Relaxed structures: amorphous SiO2/HfO2 with an oxide layer of 75% Al and 25% Yb

Each slab has the added oxide between SiO2 below and HfO2 above. Learned potentials melted, quenched and relaxed it. DFT then relaxed only its middle, for up to 12 steps.

A slab (Al6Hf24O108Si24Yb2), relaxed in r2SCAN:
164
Lattice="10.5 0 0 0 10.5 0 0 0 29" pbc="T T F"
O 4.412 6.795 5.444
O 7.144 5.593 5.545
O 6.762 8.245 5.584
O 9.366 8.758 5.593
O 7.743 0.365 5.778
O 1.712 7.989 5.774
O 9.973 4.476 6.027
O 1.966 5.513 5.98
Si 6.051 6.814 5.959
Si 2.872 6.86 6.165
Si 7.913 9.271 6.173
O 7.751 3.126 6.323
Si 8.308 4.665 6.349
Si 0.274 8.526 6.412
O 5.55 1.588 6.454
Si 7.18 1.645 6.653
Si 0.908 4.649 6.886
O 0.64 10.018 6.904
O 3.124 0.401 7.005
O 1.903 3.441 7.409
Si 4.538 0.977 7.572
O 5.881 6.712 7.571
O 10.245 7.582 7.612
O 8.402 5.485 7.746
O 3.268 7.054 7.743
O 7.734 9.245 7.822
Si 1.796 0.036 7.875
O 4.245 4.676 7.947
O 7.498 1.3 8.231
O 0.429 5.288 8.319
Si 4.544 6.226 8.329
Si 3.195 3.532 8.421
Si 9.655 6.299 8.397
O 5.365 10.351 8.422
O 4.045 2.17 8.53
O 1.057 1.199 8.769
Si 6.973 10.341 8.78
O 2.264 9.379 8.92
O 4.788 6.686 9.82
O 2.413 3.343 9.882
O 9.386 6.621 9.944
Si 1.64 1.919 10.183
O 7.274 9.899 10.295
Si 2.073 9.662 10.499
O 2.589 0.705 10.751
O 0.538 9.573 10.982
O 7.14 7.008 11.087
Si 5.554 6.957 11.196
O 2.818 8.517 11.348
O 0.545 2.202 11.37
Si 8.714 6.782 11.406
O 5.289 8.614 11.663
Si 6.535 9.877 11.736
O 5.812 0.779 11.937
O 4.873 5.928 12.16
O 9.356 8.065 12.152
O 8.842 5.477 12.345
Si 10.33 9.329 12.414
Si 3.777 8.807 12.602
Si 10.18 1.913 12.71
O 9.736 0.335 12.785
O 8.918 2.902 12.792
O 7.343 9.462 13.027
O 3.624 10.301 13.134
O 6.623 4.08 13.162
Si 8.192 4.298 13.298
Al 4.944 0.88 13.421
O 2.676 4.074 13.405
Hf 4.618 4.451 13.421
O 0.824 8.955 13.649
O 3.902 7.849 13.828
O 0.383 2.16 14.243
O 4.694 2.411 14.169
Al 1.684 3.546 14.709
Al 7.219 9.65 14.751
O 5.617 0.05 14.922
O 8.591 4.673 14.858
O 4.866 5.638 14.948
Si 0.701 8.721 15.281
O 8.28 0.325 15.507
Al 9.831 1.206 15.521
O 10.181 7.481 15.465
O 7.17 8.107 15.546
Yb 4.158 8.927 15.603
O 0.707 4.614 15.677
Al 9.851 5.75 15.685
O 0.456 10.341 15.797
O 3.174 0.293 15.997
O 2.84 3.13 16.03
Hf 4.503 1.805 16.131
O 2.087 8.265 16.069
Si 4.869 5.204 16.452
O 5.384 3.673 16.631
O 9.024 2.143 16.888
Yb 7.666 3.925 17.114
O 8.774 5.829 17.145
O 3.531 5.635 17.273
Al 7.854 0.696 17.394
Hf 7.278 7.611 17.431
O 5.358 8.55 17.373
O 6.307 1.618 17.457
O 6.04 5.842 17.451
Hf 1.835 0.334 17.567
O 0.974 2.207 17.615
Hf 2.027 4.034 17.762
O 7.991 9.442 17.791
O 0.955 5.813 17.866
O 0.502 9.136 17.889
O 3.588 1.585 18.064
Hf 1.908 7.618 18.157
O 2.983 9.453 18.448
O 8.817 3.94 18.919
O 8.705 0.769 19.063
Hf 10.048 2.27 19.105
O 3.551 3.949 19.118
Hf 9.839 5.744 19.112
O 8.71 7.441 19.086
Hf 5.049 2.232 19.189
Hf 4.739 5.641 19.233
Hf 4.758 9.005 19.219
Hf 9.572 9.321 19.215
O 3.475 7.225 19.367
O 0.737 0.511 19.6
O 0.795 3.938 19.59
O 6.049 3.974 19.624
O 6.018 7.393 19.637
O 5.651 0.34 19.694
O 0.668 7.437 19.724
O 4.78 2.182 21.294
O 10.034 2.181 21.27
O 4.779 5.681 21.293
O 10.033 5.679 21.27
O 4.779 9.181 21.294
O 10.032 9.18 21.27
O 2.062 2.174 21.479
O 7.307 2.183 21.477
O 2.061 5.676 21.476
O 7.306 5.681 21.478
O 2.062 9.176 21.479
O 7.304 9.182 21.48
Hf 0.947 0.425 21.758
Hf 6.192 0.432 21.775
Hf 0.947 3.925 21.755
Hf 6.192 3.931 21.776
Hf 0.947 7.426 21.755
Hf 6.192 7.43 21.775
Hf 3.527 2.175 22.877
Hf 8.784 2.18 22.857
Hf 3.526 5.675 22.875
Hf 8.784 5.679 22.857
Hf 3.527 9.175 22.877
Hf 8.783 9.18 22.857
O 4.822 0.429 23.249
O 10.075 0.43 23.225
O 10.078 3.927 23.226
O 4.823 7.427 23.25
O 10.076 7.431 23.224
O 2.379 0.425 23.298
O 7.636 0.433 23.292
O 2.379 3.925 23.293
O 4.823 3.929 23.251
O 7.638 3.932 23.293
O 2.379 7.425 23.293
O 7.637 7.43 23.292

A slab (Al6Hf24O108Si24Yb2), relaxed in r2SCAN:
164
Lattice="10.5 0 0 0 10.5 0 0 0 29" pbc="T T F"
O 4.008 6.889 5.365
O 0.987 2.714 5.503
O 1.86 5.415 5.491
O 1.375 8.033 5.548
O 0.278 0.039 5.695
O 5.607 4.732 5.735
O 6.736 7.254 5.749
O 9.162 8.438 5.903
Si 2.464 6.873 5.961
O 5.872 1.86 6.086
Si 0.933 4.253 6.124
Si 5.41 6.345 6.059
O 9.908 4.815 6.23
Si 0.179 8.973 6.202
O 6.916 9.828 6.348
Si 1.073 1.298 6.354
Si 7.649 8.38 6.54
O 2.594 0.757 6.575
Si 6.163 3.413 6.552
O 7.766 3.491 6.571
Si 6.219 0.589 7.083
Si 8.824 4.387 7.37
O 2.664 7.051 7.581
O 1.383 4.031 7.654
O 5.21 6.527 7.657
O 4.829 0.07 7.779
O 0.377 8.959 7.8
O 0.527 1.597 7.884
Si 3.307 0.58 8.03
O 5.564 3.476 8.053
O 8.032 5.595 8.05
O 7.292 1.156 8.195
O 7.77 8.082 8.151
Si 3.836 6.4 8.508
Si 0.557 3.048 8.633
O 9.531 3.603 8.611
O 3.46 4.846 8.631
O 3.392 2.081 8.653
Si 4.21 3.451 8.916
O 2.446 10.055 8.993
Si 8.019 6.805 9.112
Si 1.133 9.129 9.201
Si 7.551 1.712 9.74
O 9.399 6.85 9.948
O 1.399 7.68 9.884
O 4.121 6.968 9.982
O 1.085 2.89 10.111
O 6.781 6.644 10.117
O 9.001 1.193 10.246
O 0.152 9.804 10.27
O 7.566 3.239 10.354
O 4.37 3.467 10.528
O 6.402 0.922 10.627
O 5.575 8.927 10.667
Si 0.304 6.855 10.775
Si 5.475 7.306 10.802
O 0.873 5.355 10.936
Si 9.476 10.44 11.141
O 8.112 9.505 11.285
Si 6.562 9.972 11.332
Si 0.822 3.817 11.415
Si 8.174 3.564 11.889
Si 3.804 3.352 12.042
O 9.833 3.5 11.987
O 0.172 7.514 12.241
O 2.163 3.469 12.283
O 5.477 6.922 12.347
O 7.727 5.002 12.452
O 10.052 0.116 12.634
O 4.395 1.99 12.674
O 7.523 2.417 12.823
O 4.471 4.574 12.859
O 6.076 10.293 12.891
Al 6.034 1.649 13.128
Al 6.709 6.11 13.26
Yb 0.259 8.968 13.582
O 7.503 7.527 13.945
Al 4.377 4.943 14.495
Hf 5.328 9.773 14.763
O 5.905 1.372 14.882
O 4.415 8.054 14.931
O 6.077 5.374 14.971
O 2.981 5.752 15.225
O 9.441 8.479 15.333
Si 7.857 8.078 15.372
O 1.56 8.702 15.425
O 3.997 3.546 15.496
O 3.918 0.096 15.892
O 6.864 9.263 15.937
Hf 3.054 7.495 16.198
Hf 4.637 1.835 16.336
Al 0.227 8.323 16.516
Al 2.793 4.359 16.576
Al 6.911 5.392 16.565
O 7.611 7.022 16.59
O 1.058 4.268 16.823
O 9.96 1.557 17.106
O 1.04 6.992 17.245
O 8.269 4.488 17.272
Hf 10.063 3.431 17.623
O 3.328 5.73 17.643
O 5.991 1.717 17.744
O 3.27 2.781 17.693
O 4.194 8.448 17.737
O 10.226 9.263 17.881
O 6.069 5.602 18.18
Yb 6.354 8.082 18.151
Hf 0.556 0.594 18.435
Hf 1.134 6.078 19.001
O 7.469 9.943 18.968
O 2.445 0.2 19.095
O 0.859 2.477 19.077
O 9.959 4.801 19.208
Hf 7.958 5.079 19.346
O 7.911 7.208 19.332
Hf 6.702 1.315 19.418
Hf 4.2 5.616 19.427
Hf 3.557 9.053 19.54
Hf 2.866 2.618 19.592
O 7.572 3.18 19.61
Hf 9.093 8.838 19.559
O 2.324 4.528 19.653
O 2.602 7.283 19.68
O 10.075 0.137 20.038
O 5.052 0.22 20.014
O 4.722 3.707 20.005
O 5.117 7.421 19.985
O 10.443 7.361 20.018
O 3.689 2.002 21.628
O 8.94 2.005 21.617
O 3.689 5.501 21.628
O 8.943 5.507 21.614
O 3.686 9.009 21.629
O 8.94 9.016 21.614
O 0.971 2.006 21.82
O 6.218 2.003 21.822
O 0.972 5.504 21.816
O 6.218 5.506 21.814
O 0.969 9.008 21.821
O 6.215 9.006 21.816
Hf 5.101 0.255 22.111
Hf 10.355 0.258 22.102
Hf 5.104 3.754 22.108
Hf 10.357 3.754 22.099
Hf 5.103 7.255 22.109
Hf 10.359 7.255 22.098
Hf 2.441 2.003 23.214
Hf 7.695 2.004 23.205
Hf 2.44 5.501 23.212
Hf 7.694 5.506 23.199
Hf 2.439 9.005 23.215
Hf 7.692 9.007 23.201
O 1.294 0.256 23.635
O 3.737 0.254 23.59
O 6.547 0.253 23.634
O 8.989 0.258 23.577
O 1.293 3.755 23.636
O 3.738 3.751 23.584
O 6.548 3.759 23.63
O 8.988 3.757 23.57
O 1.296 7.253 23.63
O 3.738 7.254 23.585
O 6.549 7.257 23.628
O 8.991 7.258 23.567

A slab (Al6Hf24O108Si24Yb2), relaxed in r2SCAN:
164
Lattice="10.5 0 0 0 10.5 0 0 0 29" pbc="T T F"
O 7.545 0.778 5.357
O 10.329 0.141 5.474
O 1.851 8.677 5.585
O 4.796 1.503 5.701
O 2.401 5.958 5.803
O 2.276 0.732 5.851
O 6.737 3.185 5.87
Si 8.825 0.057 6.086
Si 6.364 1.635 6.114
O 4.416 7.71 6.087
O 8.548 8.969 6.081
Si 2.773 7.508 6.239
Si 1.202 10.078 6.179
O 6.147 5.694 6.281
O 2.776 3.269 6.361
Si 3.366 1.736 6.468
O 0.393 4.509 6.817
Si 2.027 4.667 6.771
Si 6.69 4.343 6.982
O 9.346 6.672 7.022
Si 5.548 6.995 7.043
Si 8.456 7.984 7.347
O 8.212 4.478 7.525
O 8.913 0.657 7.618
Si 9.656 5.201 7.633
O 6.854 7.806 7.555
O 6.475 1.238 7.697
O 2.497 7.604 7.838
O 0.888 9.844 7.769
O 3.584 1.217 7.984
O 5.593 3.934 8.124
O 2.55 5.073 8.259
O 4.798 6.534 8.403
Si 7.773 1.135 8.68
Si 3.217 6.475 8.749
O 9.142 8.653 8.651
Si 0.05 9.358 9.072
O 10.115 5.268 9.18
O 7.546 2.592 9.448
Si 3.692 1.278 9.598
Si 6.053 3.334 9.61
O 0.937 8.143 9.674
O 7.449 0.027 9.771
O 4.797 2.368 10.035
O 4.298 10.358 10.145
O 10.032 10.332 10.2
O 2.25 1.52 10.371
O 3.232 6.486 10.366
Al 8.517 9.413 10.491
Si 10.343 4.872 10.736
O 6.093 4.428 10.775
O 0.674 3.5 10.879
Si 0.843 7.636 11.177
O 0.798 6.042 11.335
O 7.559 8.201 11.284
Si 1.436 2.271 11.594
Si 4.696 9.927 11.645
O 9.015 4.957 11.656
O 4.628 8.299 11.698
Si 3.48 7.196 11.787
O 10.108 8.374 11.868
O 2.141 8.081 12.06
O 6.141 10.124 12.352
O 3.68 0.234 12.645
O 0.306 1.554 12.556
O 2.598 2.669 12.685
Yb 5.564 4.531 12.726
Si 7.064 8.799 12.679
O 3.741 6.149 13.037
Si 8.858 5.151 13.284
Si 3.756 1.737 13.417
O 5.069 2.629 13.364
O 8.381 9.485 13.386
O 7.356 4.8 13.726
O 6.465 7.824 13.825
O 10.042 4.208 13.912
O 9.304 6.619 13.86
Hf 10.29 8.3 13.854
Si 0.089 1.239 14.152
O 0.777 10.217 14.26
O 1.556 7.7 14.638
Al 3.073 6.699 14.684
O 9.102 1.11 14.78
O 3.991 8.28 14.846
O 3.391 1.143 14.878
Hf 2.656 9.8 14.98
Al 8.243 10.136 15.014
O 0.877 2.234 15.167
Hf 0.645 4.144 15.478
O 2.334 5.258 15.594
O 9.289 8.774 15.584
Hf 5.804 7.878 15.673
O 4.629 6.09 16.025
O 6.798 9.804 15.977
O 9.863 5.364 16.493
O 7.269 6.709 16.615
O 2.588 9.845 16.846
Hf 9.207 7.303 16.924
Yb 6.397 4.941 17.407
Hf 3.375 5.232 17.425
O 4.575 3.636 17.541
O 5.129 8.65 17.516
O 0.957 3.734 17.67
O 0.332 8.472 17.673
O 8.186 3.798 17.846
Al 9.835 4.543 18.143
O 8.326 8.742 18.063
Hf 6.721 9.909 18.098
O 8.513 0.681 18.447
Al 9.774 9.877 18.443
Al 2.264 10.293 18.446
O 0.664 0.603 18.594
O 5.029 6.011 18.615
O 2.563 6.636 18.582
O 6.1 1.284 18.763
O 9.936 6.18 18.854
O 3.035 1.279 18.998
Hf 4.582 2.551 19.248
Hf 4.471 7.801 19.218
Hf 7.897 2.406 19.269
Hf 1.26 2.462 19.25
Hf 0.845 7.491 19.322
O 2.718 8.998 19.623
O 9.858 3.369 19.664
O 2.835 3.716 19.716
O 6.303 3.653 19.735
O 6.051 9 19.772
O 10.099 9.016 19.916
O 1.058 2.453 21.395
O 4.559 2.453 21.392
O 8.062 2.455 21.39
O 1.051 7.704 21.388
O 4.56 7.703 21.388
O 8.07 7.705 21.388
O 1.057 4.979 21.584
O 4.558 4.978 21.584
O 8.059 4.981 21.579
O 1.058 10.232 21.582
O 4.559 10.228 21.583
O 8.061 10.231 21.579
Hf 2.806 3.864 21.878
Hf 6.309 3.865 21.874
Hf 9.807 3.862 21.875
Hf 2.806 9.117 21.871
Hf 6.312 9.116 21.869
Hf 9.809 9.112 21.873
Hf 1.058 1.197 22.977
Hf 4.56 1.2 22.974
Hf 8.061 1.198 22.973
Hf 1.056 6.451 22.972
Hf 4.559 6.45 22.971
Hf 8.061 6.45 22.97
O 6.311 2.492 23.345
O 9.805 2.49 23.349
O 2.805 7.744 23.339
O 6.311 7.743 23.339
O 9.809 0.047 23.4
O 2.808 0.051 23.398
O 6.31 0.051 23.397
O 2.809 2.493 23.35
O 2.807 5.304 23.399
O 6.309 5.303 23.398
O 9.806 5.299 23.4
O 9.809 7.742 23.35

A slab (Al6Hf24O108Si24Yb2), relaxed in r2SCAN:
164
Lattice="10.5 0 0 0 10.5 0 0 0 29" pbc="T T F"
O 3.939 5.173 5.484
O 6.318 6.711 5.461
O 8.316 8.392 5.64
O 1.421 1.264 5.715
O 9.181 1.003 5.781
O 1.202 4.577 5.78
O 3.978 0.631 5.916
O 5.67 9.144 5.948
O 0.269 9.429 5.916
O 8.992 4.563 5.978
O 10.44 6.802 5.987
O 6.534 1.057 6.14
Si 5.37 5.598 6.153
Si 6.825 8.054 6.223
Si 0.126 0.5 6.299
O 6.305 4.277 6.309
Si 9.786 8.22 6.346
Si 2.709 4.539 6.372
Si 10.389 5.257 6.46
Si 5.329 0.082 6.59
Si 2.78 1.459 6.584
O 3.137 3.019 6.669
Si 7.97 1.132 6.863
Si 7.769 4.099 6.968
O 8.038 2.604 7.498
O 4.993 6.322 7.554
O 2.613 5.385 7.756
O 0.086 0.824 7.911
O 7.034 8.044 7.852
O 9.595 8.329 7.962
O 8.042 10.459 7.975
O 2.591 0.856 8.085
O 10.423 5.112 8.095
O 5.168 0.045 8.213
O 7.86 4.992 8.318
Si 8.206 8.943 8.54
Si 3.793 6.082 8.597
Si 1.27 0.757 9.012
O 6.078 2.44 9.126
Si 9.235 4.966 9.187
O 3.594 7.492 9.409
Si 5.501 1 9.473
O 4.237 4.992 9.698
O 1.223 2.147 9.861
O 9.31 3.57 10.091
O 8.115 9.012 10.097
O 1.032 10.051 10.061
O 9.15 6.182 10.24
O 4.135 1.507 10.337
Yb 5.388 3.674 10.588
O 6.228 0.238 10.705
Si 3.419 7.93 10.971
O 1.844 7.858 11.235
O 3.735 9.531 11.271
Si 1.2 2.236 11.446
Si 0.834 9.087 11.389
Al 7.098 9.403 11.409
Si 8.918 2.868 11.489
O 7.409 2.398 11.627
O 9.891 8.396 11.581
Si 3.755 0.608 11.677
Si 9.524 6.837 11.685
O 6.332 7.957 11.827
O 10.12 1.716 11.955
O 1.248 3.71 12.037
O 6.296 5.14 11.992
O 4.113 6.874 12.015
O 2.361 1.369 12.103
O 0.355 6.047 12.173
Si 5.672 6.666 12.467
O 9.135 4.037 12.656
O 1.056 9.908 12.738
O 4.77 0.99 12.832
Al 6.459 1.36 12.767
O 8.46 6.58 12.848
Si 0.237 4.643 12.886
O 7.362 10.333 13.023
Al 7.593 5.148 13.332
Al 0.169 0.578 13.611
O 6.074 6.429 14.031
O 6.506 2.499 14.086
O 0.465 4.664 14.427
O 0.667 1.91 14.582
O 9.639 10.067 14.591
Al 7.852 10.096 14.698
O 7.849 4.676 15.044
O 0.007 7.329 15.528
O 7.863 8.538 15.576
Al 9.651 8.743 15.8
O 7.714 0.913 15.88
Hf 6.903 3.098 15.853
Hf 1.102 5.788 15.893
Yb 6.976 6.537 15.937
Si 1.312 2.196 16.027
O 2.874 6.578 16.024
O 2.122 3.644 16.212
O 2.366 1.012 16.359
O 5.465 4.346 16.377
O 0.08 2.082 17.205
O 9.801 9.604 17.348
Hf 3.809 3.874 17.433
O 5.644 7.24 17.377
O 4.872 2.002 17.476
O 0.263 5.443 17.611
Hf 3.558 7.488 17.622
O 4.393 9.424 17.619
Hf 8.715 0.886 17.657
O 7.616 2.609 17.856
Hf 3.383 0.592 17.997
O 7.693 5.551 17.979
O 1.862 8.329 18.195
O 3.83 5.599 18.347
O 7.163 0.18 18.717
O 2.614 2.737 18.682
Hf 9.439 5.679 18.932
Hf 5.91 5.969 19.026
O 1.75 0.381 19.138
Hf 6.082 2.053 19.101
Hf 5.944 9.051 19.113
Hf 0.428 9.244 19.057
Hf 0.778 2.254 19.185
O 5.329 3.913 19.368
O 9.796 0.679 19.493
O 7.104 7.563 19.525
O 4.735 0.53 19.637
O 9.905 3.839 19.626
O 9.918 7.537 19.579
O 4.517 7.598 19.631
O 0.609 2.236 21.223
O 5.86 2.236 21.225
O 0.61 5.745 21.221
O 5.86 5.742 21.225
O 0.612 9.243 21.222
O 5.861 9.242 21.225
O 3.333 2.246 21.419
O 8.582 2.247 21.418
O 3.333 5.745 21.419
O 8.581 5.746 21.417
O 3.333 9.245 21.418
O 8.584 9.244 21.418
Hf 4.448 0.495 21.708
Hf 9.698 0.495 21.706
Hf 4.447 3.996 21.711
Hf 9.696 3.997 21.708
Hf 4.448 7.496 21.708
Hf 9.698 7.495 21.706
Hf 1.862 2.242 22.807
Hf 7.112 2.243 22.809
Hf 1.861 5.744 22.807
Hf 7.113 5.744 22.809
Hf 1.862 9.244 22.807
Hf 7.114 9.243 22.808
O 0.569 0.495 23.179
O 3.01 0.494 23.232
O 5.82 0.496 23.181
O 8.261 0.494 23.231
O 0.57 3.997 23.177
O 3.01 3.994 23.235
O 5.819 3.994 23.183
O 8.261 3.996 23.235
O 0.569 7.497 23.179
O 3.01 7.494 23.233
O 5.819 7.498 23.181
O 8.261 7.493 23.233

A slab (Al6Hf24O108Si24Yb2), relaxed in r2SCAN:
164
Lattice="10.5 0 0 0 10.5 0 0 0 29" pbc="T T F"
O 1.486 5.811 5.36
O 2.027 2.975 5.616
O 1.448 0.438 5.654
O 0.643 8.482 5.717
O 9.312 0.175 6.035
O 3.98 1.221 6.031
O 10.128 4.132 6.113
Si 1.259 4.335 6.074
O 6.756 0.891 6.197
Si 2.407 1.551 6.35
Si 1.515 7.2 6.269
O 5.111 9.277 6.278
Si 0.287 9.986 6.276
O 3.102 7.544 6.483
Si 5.26 0.381 6.602
Si 8.188 0.898 7.009
Si 4.492 8.036 7.161
O 8.543 2.497 7.336
O 7.865 5.227 7.29
Si 9.067 4.085 7.368
O 5.612 6.841 7.357
O 1.867 4.511 7.577
O 0.76 6.857 7.675
O 0.387 9.993 7.899
O 2.063 1.444 7.98
O 5.217 0.581 8.203
Si 6.961 6.324 8.155
O 8.077 10.421 8.354
Si 0.943 5.465 8.496
O 10.018 4.666 8.619
O 7.754 7.709 8.588
O 4.125 8.691 8.618
Si 0.948 0.635 8.9
Si 7.748 9.157 9.339
Si 4.861 9.972 9.311
O 10.278 1.656 9.484
O 6.755 5.547 9.561
O 6.255 9.398 9.927
O 1.541 5.614 9.974
O 1.486 10.275 10.131
O 8.161 3.38 10.18
O 4.053 0.139 10.494
Si 9.241 2.238 10.624
O 8.771 9.116 10.615
Si 7.609 4.819 10.73
O 8.367 1.054 11.308
O 8.918 5.645 11.317
O 4.761 2.549 11.354
O 3.754 5.094 11.395
Si 2.239 5.553 11.431
Si 1.51 0.046 11.72
Si 3.956 1.235 11.662
O 10.151 2.875 11.785
O 2.337 1.45 11.919
Si 8.938 10.139 11.887
O 6.556 4.749 11.963
O 2.215 7.051 12.018
Al 4.93 4.061 12.105
O 0.006 10.438 12.273
O 1.357 4.664 12.493
O 2.435 9.509 12.504
Si 9.124 6.102 12.861
O 4.599 0.568 12.988
Si 0.248 3.644 13.038
Si 2.821 8.074 13.07
O 8.251 9.626 13.243
O 7.778 6.879 13.305
O 10.301 7.033 13.394
O 4.372 7.838 13.472
O 9.443 4.608 13.701
O 4.89 4.385 13.84
Yb 5.787 6.335 13.78
O 0.696 2.681 14.23
Si 4.827 0.947 14.499
O 2.199 8.009 14.588
O 6.396 1.245 14.713
Hf 8.218 8.412 14.812
Al 0.587 7.405 14.933
O 4.122 2.3 15.135
O 8.738 2.065 15.353
O 6.293 7.841 15.391
O 4.157 10.385 15.528
Al 4.926 3.992 15.581
O 9.969 8.523 15.625
O 8.162 6.21 15.747
Si 7.532 1.081 15.836
Hf 8.658 4.298 15.78
Yb 4.121 8.258 15.79
O 4.946 5.845 15.937
Hf 0.23 1.92 16.027
O 6.705 3.788 16.012
O 0.961 6.142 16.07
O 7.657 9.986 16.081
Al 3.78 1.628 16.785
O 10.305 3.644 16.785
O 2.021 1.838 17.102
Hf 6.609 6.501 17.092
O 4.506 3.3 17.304
O 9.867 0.829 17.438
O 7.069 1.405 17.408
O 2.818 7.965 17.582
O 8.146 4.683 17.775
Hf 1.709 6.331 17.806
O 5.362 8.177 17.76
O 4.593 0.618 17.935
O 7.828 8.034 17.924
Hf 6.605 3.251 18.198
O 2.297 4.471 18.188
Hf 6.659 9.811 18.152
Al 1.686 2.862 18.521
O 5.728 5.216 18.545
O 0.045 6.345 18.872
Hf 9.871 0.66 19.346
Hf 4.078 4.359 19.284
Hf 9.388 4.488 19.337
Hf 9.289 7.936 19.304
Hf 3.963 8.362 19.29
O 0.163 9.403 19.348
O 0.172 2.754 19.364
O 5.366 2.671 19.645
O 8.165 9.972 19.608
Al 4.363 0.925 19.663
O 2.916 2.55 19.744
O 8.057 2.983 19.707
O 3.185 6.365 19.687
O 5.513 9.814 19.768
O 2.97 9.954 19.834
O 8.265 6.218 19.894
O 4.074 1.038 21.421
O 9.321 1.047 21.409
O 4.078 4.54 21.418
O 9.323 4.545 21.412
O 4.079 8.033 21.424
O 9.326 8.042 21.413
O 1.548 1.033 21.605
O 6.794 1.048 21.612
O 1.548 4.532 21.606
O 6.796 4.55 21.617
O 1.552 8.031 21.611
O 6.796 8.044 21.616
Hf 2.664 2.784 21.898
Hf 7.91 2.797 21.897
Hf 2.666 6.281 21.901
Hf 7.912 6.296 21.901
Hf 2.664 9.784 21.903
Hf 7.909 9.797 21.895
Hf 0.074 1.035 22.992
Hf 5.326 1.043 23.006
Hf 0.075 4.533 22.996
Hf 5.325 4.543 23.008
Hf 0.076 8.033 22.997
Hf 5.327 8.04 23.01
O 1.223 2.781 23.419
O 4.031 2.792 23.375
O 6.474 2.794 23.428
O 9.282 2.793 23.369
O 1.221 6.28 23.42
O 4.028 6.284 23.383
O 6.474 6.296 23.434
O 9.28 6.291 23.374
O 1.219 9.783 23.42
O 4.028 9.79 23.382
O 6.471 9.794 23.425
O 9.279 9.796 23.367

A slab (Al6Hf24O108Si24Yb2), relaxed in r2SCAN:
164
Lattice="10.5 0 0 0 10.5 0 0 0 29" pbc="T T F"
O 1.109 0.936 5.437
O 3.78 10.468 5.358
O 9.047 0.356 5.647
O 6.567 9.819 5.617
O 8.426 7.992 5.775
Si 2.573 0.771 6.117
Si 8.095 9.594 6.149
Si 10.237 1.318 6.272
O 10.096 2.97 6.282
O 6.473 6.124 6.274
Si 5.128 10.182 6.282
O 3.135 2.263 6.456
O 8.878 5.301 6.521
Si 7.968 6.648 6.631
O 5.051 3.951 6.801
O 5.435 1.147 6.964
Si 9.962 4.317 7.244
O 4.681 8.892 7.167
Si 4.541 2.48 7.252
Si 5.628 5.337 7.424
O 0.673 5.413 7.523
O 2.347 10.496 7.553
O 10.433 0.871 7.826
O 8.275 9.634 7.762
O 2.32 7.533 7.942
O 4.578 6.407 8.032
O 7.896 7.128 8.2
Si 3.906 7.888 8.181
Si 0.96 6.769 8.417
O 10.276 7.886 8.405
O 6.603 4.826 8.623
Si 1.273 0.52 8.657
O 9.624 3.639 8.691
Si 8.754 8.41 8.713
O 4.354 2.448 8.858
O 1.831 1.861 9.38
O 4.249 8.494 9.673
O 1.021 9.955 9.847
Si 3.13 2.665 9.889
O 1.07 6.285 9.935
O 2.68 4.205 10.089
O 8.406 8.861 10.183
Si 9.445 3.453 10.274
Si 6.684 4.798 10.266
O 8.138 4.272 10.714
O 9.187 1.926 10.766
Si 1.482 5.019 10.823
O 6.579 6.302 10.805
O 5.602 3.905 11.136
O 0.232 4.021 11.053
O 3.791 2.091 11.238
Si 4.133 8.756 11.287
Si 1.196 9.46 11.392
O 6.657 1.612 11.508
O 2.53 8.555 11.547
Si 8.783 8.911 11.743
Si 5.279 2.439 11.8
O 10.374 8.59 11.839
O 4.697 10.149 11.908
Si 8.202 1.428 11.959
O 1.904 5.672 12.206
O 4.984 7.691 12.195
Si 6.444 6.962 12.272
O 8.519 10.396 12.308
O 1.355 0.194 12.424
O 7.746 7.942 12.5
O 4.975 2.062 13.399
O 8.501 2.233 13.351
O 6.461 5.967 13.51
Al 4.785 0.153 13.588
Si 1.979 5.557 13.797
O 1.673 4.002 14.132
O 3.362 6.244 14.219
O 3.461 9.463 14.196
Hf 1.647 0.008 14.354
O 0.764 6.39 14.589
O 0.254 1.461 14.767
Si 9.217 2.052 14.79
Al 3.764 7.799 14.842
O 5.637 0.206 15.108
O 0.533 9.168 15.052
Al 6.411 6.202 15.228
O 9.671 3.485 15.396
Yb 5.068 2.902 15.497
O 5.415 7.748 15.497
O 2.644 1.194 15.75
O 8.314 1.224 15.826
Hf 1.39 3.015 15.78
Yb 9.651 5.487 15.783
O 7.984 6.829 15.813
Al 0.981 7.704 15.785
O 6.124 4.6 15.859
O 3.237 3.764 16.141
Al 5.79 9.378 16.226
O 2.651 7.795 16.264
O 1.008 4.621 17.133
O 10.448 7.123 17.064
O 7.297 9.373 17.099
O 4.442 9.53 17.395
O 4.67 2.292 17.567
Hf 8.389 7.679 17.621
Hf 8.474 0.549 17.685
Hf 3.333 0.699 17.784
O 8.958 5.444 17.843
O 9.642 9.426 17.817
O 3.932 5.941 17.94
O 1.823 2.17 18.027
O 9.278 2.516 17.993
Hf 2.988 4.162 18.089
Hf 3.277 7.963 18.228
Al 8.355 3.963 18.513
O 6.82 6.965 18.546
O 2.074 9.75 18.468
O 7.069 1.119 18.885
O 6.723 4.045 19.05
Hf 0.241 5.822 18.992
O 1.578 7.368 19.151
Hf 0.323 2.526 19.341
Hf 5.479 5.854 19.324
Hf 0.367 9.155 19.341
Hf 5.608 2.285 19.365
O 1.534 4.293 19.53
O 9.541 7.534 19.64
O 10.019 0.619 19.667
O 4.093 0.909 19.674
O 4.28 4.027 19.729
O 9.54 4.13 19.835
O 4.372 7.538 19.82
O 0.253 2.358 21.409
O 5.506 2.359 21.415
O 0.256 5.854 21.407
O 5.505 5.86 21.416
O 0.255 9.356 21.409
O 5.508 9.355 21.413
O 2.98 2.361 21.611
O 8.226 2.36 21.603
O 2.978 5.862 21.61
O 8.228 5.862 21.602
O 2.978 9.363 21.611
O 8.23 9.36 21.603
Hf 4.094 0.611 21.902
Hf 9.343 0.611 21.891
Hf 4.094 4.113 21.9
Hf 9.343 4.11 21.889
Hf 4.092 7.613 21.901
Hf 9.344 7.611 21.89
Hf 1.507 2.36 22.995
Hf 6.76 2.358 22.997
Hf 1.506 5.858 22.995
Hf 6.761 5.861 22.997
Hf 1.505 9.359 22.997
Hf 6.762 9.357 22.997
O 0.214 0.61 23.364
O 2.654 0.611 23.426
O 5.468 0.609 23.372
O 7.909 0.609 23.418
O 0.213 4.111 23.363
O 2.655 4.111 23.423
O 5.467 4.113 23.372
O 7.907 4.111 23.415
O 0.213 7.61 23.364
O 2.652 7.611 23.424
O 5.466 7.615 23.371
O 7.91 7.609 23.42
